Relaxed surfaces of MnTiCo2 (Fm-3m)

Miller indices refer to the conventional cell with roughly a = 5.8 Å. A slab's termination, or an adsorbate's site, needn't be the most stable one. Unless it was free, the lattice is the bulk crystal's, which may come from another functional.

A (110) slab (10 Co, 5 Mn and 5 Ti atoms, net moment 26.3 μB), relaxed in r2SCAN:
20
Lattice="4.1353 0 0 0 5.8482 0 0 0 22.9705" pbc="T T F"
Mn 0 0 7.322
Co 2.068 1.448 7.421
Ti 0 2.924 7.4
Co 2.068 4.4 7.421
Ti 2.068 0 9.411
Co 0 1.472 9.42
Mn 2.068 2.924 9.409
Co 0 4.376 9.42
Mn 0 0 11.485
Co 2.068 1.466 11.485
Ti 0 2.924 11.485
Co 2.068 4.382 11.485
Ti 2.068 0 13.559
Co 0 1.472 13.551
Mn 2.068 2.924 13.562
Co 0 4.376 13.551
Co 2.068 1.448 15.55
Co 2.068 4.4 15.55
Mn 0 0 15.648
Ti 0 2.924 15.57

A (111) slab (8 Co, 4 Mn and 4 Ti atoms, net moment 20.1 μB), relaxed in r2SCAN with the first 6 atoms held:
16
Lattice="4.1353 0 0 -2.0676 3.5812 0 0 0 27.3616" pbc="T T F"
Co 0 0 11.571
Mn 0 2.387 12.415
Co 2.068 1.194 13.259
Ti 0 0 14.103
Co 0 2.387 14.947
Mn 2.068 1.194 15.791
Ti 0 2.387 7.494
Co 2.068 1.194 8.296
Mn 0 0 8.969
Co 0 2.387 9.844
Ti 2.068 1.194 10.756
Co 0 0 16.604
Ti 0 2.387 17.495
Co 2.068 1.194 18.338
Mn 0 0 19.088
Co 0 2.387 19.817

A (331) slab (32 Co, 16 Mn and 16 Ti atoms, net moment 81.6 μB), relaxed in r2SCAN:
64
Lattice="4.1353 0 0 0 18.0252 0 0 0 25.4333" pbc="T T F"
Ti 0 2.929 7.528
Co 2.068 1.465 7.793
Co 0 10.37 7.864
Mn 0 0.013 7.981
Mn 2.068 8.971 8.072
Co 2.068 16.637 8.433
Co 0 7.578 8.477
Ti 2.068 6.11 8.691
Ti 0 15.179 8.728
Co 0 4.75 9.12
Co 2.068 13.745 9.08
Mn 2.068 3.355 9.33
Mn 0 12.314 9.387
Co 0 1.934 9.685
Co 2.068 10.929 9.682
Ti 2.068 0.475 10.027
Ti 0 9.493 10.024
Co 2.068 8.02 10.392
Co 0 17.073 10.362
Mn 0 6.649 10.723
Mn 2.068 15.64 10.677
Co 2.068 5.227 11.033
Co 0 14.238 11.036
Ti 0 3.797 11.404
Ti 2.068 12.795 11.359
Co 2.068 2.379 11.702
Co 0 11.392 11.728
Mn 0 0.946 12.044
Mn 2.068 9.959 12.028
Co 0 8.536 12.408
Co 2.068 17.547 12.367
Ti 2.068 7.121 12.733
Ti 0 16.122 12.701
Co 2.068 14.707 13.026
Co 0 5.696 13.066
Mn 2.068 4.272 13.39
Mn 0 13.284 13.405
Co 0 2.839 13.731
Co 2.068 11.851 13.705
Ti 2.068 1.421 14.029
Ti 0 10.448 14.074
Co 2.068 9.005 14.398
Co 0 18.017 14.4
Mn 2.068 16.594 14.71
Mn 0 7.603 14.756
Co 0 15.223 15.041
Co 2.068 6.17 15.072
Ti 0 4.743 15.406
Ti 2.068 13.75 15.409
Co 2.068 3.283 15.748
Co 0 12.314 15.752
Mn 2.068 10.929 16.047
Mn 0 1.863 16.104
Co 2.068 0.468 16.313
Co 0 9.498 16.354
Ti 2.068 8.064 16.705
Ti 0 17.133 16.743
Co 0 6.606 17
Co 2.068 15.665 16.956
Mn 0 14.272 17.362
Mn 2.068 5.205 17.452
Co 0 3.753 17.641
Co 2.068 12.873 17.569
Ti 2.068 2.289 17.905

A (210) slab (32 Co, 16 Mn and 16 Ti atoms, net moment 85.4 μB), relaxed in r2SCAN:
64
Lattice="5.8482 0 0 0 13.0769 0 0 0 25.1615" pbc="T T F"
Mn 0 13.018 7.362
Ti 2.924 13.005 7.467
Co 1.488 11.205 8.109
Co 4.361 11.205 8.109
Co 1.595 4.816 8.15
Co 4.253 4.816 8.15
Mn 2.924 2.72 8.625
Mn 0 9.167 8.582
Ti 0 2.713 8.668
Ti 2.924 9.165 8.664
Co 1.46 0.722 9.282
Co 4.388 0.722 9.282
Co 1.43 7.158 9.295
Co 4.418 7.158 9.295
Mn 0 5.246 9.981
Ti 2.924 5.249 10.046
Ti 0 11.777 9.972
Mn 2.924 11.79 9.989
Co 1.437 3.263 10.617
Co 4.411 3.263 10.617
Co 1.47 9.799 10.588
Co 4.378 9.799 10.588
Ti 0 7.824 11.231
Mn 2.924 7.822 11.223
Mn 0 1.307 11.277
Ti 2.924 1.308 11.267
Co 1.462 12.431 11.932
Co 4.386 12.431 11.932
Co 1.448 5.887 11.98
Co 4.4 5.887 11.98
Ti 0 3.93 12.604
Mn 2.924 3.925 12.601
Mn 0 10.459 12.561
Ti 2.924 10.454 12.558
Co 1.462 1.953 13.23
Co 4.386 1.953 13.23
Co 1.476 8.497 13.182
Co 4.372 8.497 13.182
Ti 0 0 13.894
Mn 2.924 0.001 13.884
Mn 0 6.562 13.938
Ti 2.924 6.56 13.931
Co 1.487 11.121 14.544
Co 4.361 11.121 14.544
Co 1.454 4.586 14.574
Co 4.394 4.586 14.574
Ti 0 9.136 15.116
Mn 0 2.594 15.173
Ti 2.924 2.607 15.19
Mn 2.924 9.139 15.181
Co 1.464 0.586 15.88
Co 4.384 0.586 15.88
Co 1.494 7.226 15.866
Co 4.354 7.226 15.866
Ti 0 5.22 16.497
Mn 0 11.664 16.536
Ti 2.924 11.672 16.494
Mn 2.924 5.217 16.579
Co 1.329 9.568 17.011
Co 4.519 9.568 17.011
Co 1.436 3.179 17.053
Co 4.412 3.179 17.053
Ti 0 1.379 17.694
Mn 2.924 1.367 17.799
